Relaxed crystal structures

AlTa3O6 (P6322), relaxed in r2SCAN:
{"group": "P6_322", "cell": {"a": 4.994, "c": 10.114}, "sites": [["Al", "2c", "1/3", "2/3", 0.25], ["Ta", "6g", 0.3305, 0, 0], ["O", "12i", 0.6398, 0.9754, 0.1322]]}

Al2Ta6O11 (P-3m1), relaxed in r2SCAN:
{"group": "P-3m1", "cell": {"a": 6.019, "c": 7.063}, "sites": [["Al", "2d", "1/3", "2/3", 0.4131], ["Ta", "6i", 0.8479, 0.1521, 0.1629], ["O", "3e", 0.5, 0, 0], ["O", "6i", 0.1741, 0.8259, 0.3261], ["O", "2d", "1/3", "2/3", 0.6644]]}

ScTa3O6 (P6322), relaxed in r2SCAN:
{"group": "P6_322", "cell": {"a": 5.02, "c": 10.825}, "sites": [["Sc", "2c", "1/3", "2/3", 0.25], ["Ta", "6g", 0.331, 0, 0], ["O", "12i", 0.656, 0.9907, 0.1215]]}

MgTa2O4 (Pbcn), relaxed in r2SCAN:
{"group": "Pbcn", "cell": {"a": 10.732, "b": 5.775, "c": 5.017}, "sites": [["Mg", "4c", 0, 0.1558, 0.25], ["Ta", "8d", 0.2519, 0.1246, 0.9179], ["O", "8d", 0.1223, 0.1143, 0.5779], ["O", "8d", 0.1294, 0.6321, 0.5873]]}

Ta6O7 (Fm-3m), relaxed in r2SCAN:
{"group": "Fm-3m", "cell": {"a": 8.538}, "sites": [["Ta", "24e", 0.2247, 0, 0], ["O", "24d", 0, 0.25, 0.25], ["O", "4b", 0.5, 0.5, 0.5]]}

ScTa3O6 (P-62m), relaxed in r2SCAN:
{"group": "P-62m", "cell": {"a": 5.008, "c": 5.497}, "sites": [["Sc", "1a", 0, 0, 0], ["Ta", "3g", 0.3381, 0, 0.5], ["O", "6i", 0.6801, 0, 0.2604]]}

YTa3O6 (P-62m), relaxed in r2SCAN:
{"group": "P-62m", "cell": {"a": 5.022, "c": 5.819}, "sites": [["Y", "1a", 0, 0, 0], ["Ta", "3g", 0.3373, 0, 0.5], ["O", "6i", 0.6737, 0, 0.2736]]}

ScTa3O6 (P63/mcm), relaxed in r2SCAN:
{"group": "P6_3/mcm", "cell": {"a": 5.022, "c": 10.811}, "sites": [["Sc", "2b", 0, 0, 0], ["Ta", "6g", 0.3383, 0, 0.25], ["O", "12k", 0.6773, 0, 0.1285]]}

AlTa3O6 (P63/mcm), relaxed in r2SCAN:
{"group": "P6_3/mcm", "cell": {"a": 4.993, "c": 10.082}, "sites": [["Al", "2b", 0, 0, 0], ["Ta", "6g", 0.3405, 0, 0.25], ["O", "12k", 0.6928, 0, 0.1177]]}

ScTa3O6 (R-3), relaxed in r2SCAN:
{"group": "R-3", "cell": {"a": 8.153, "c": 14.142}, "sites": [["Sc", "6c", 0, 0, 0.2811], ["Ta", "18f", 0.9747, 0.7816, 0.0792], ["O", "18f", 0.4111, 0.1652, -0.0038], ["O", "18f", 0.0261, 0.2081, 0.1737]]}
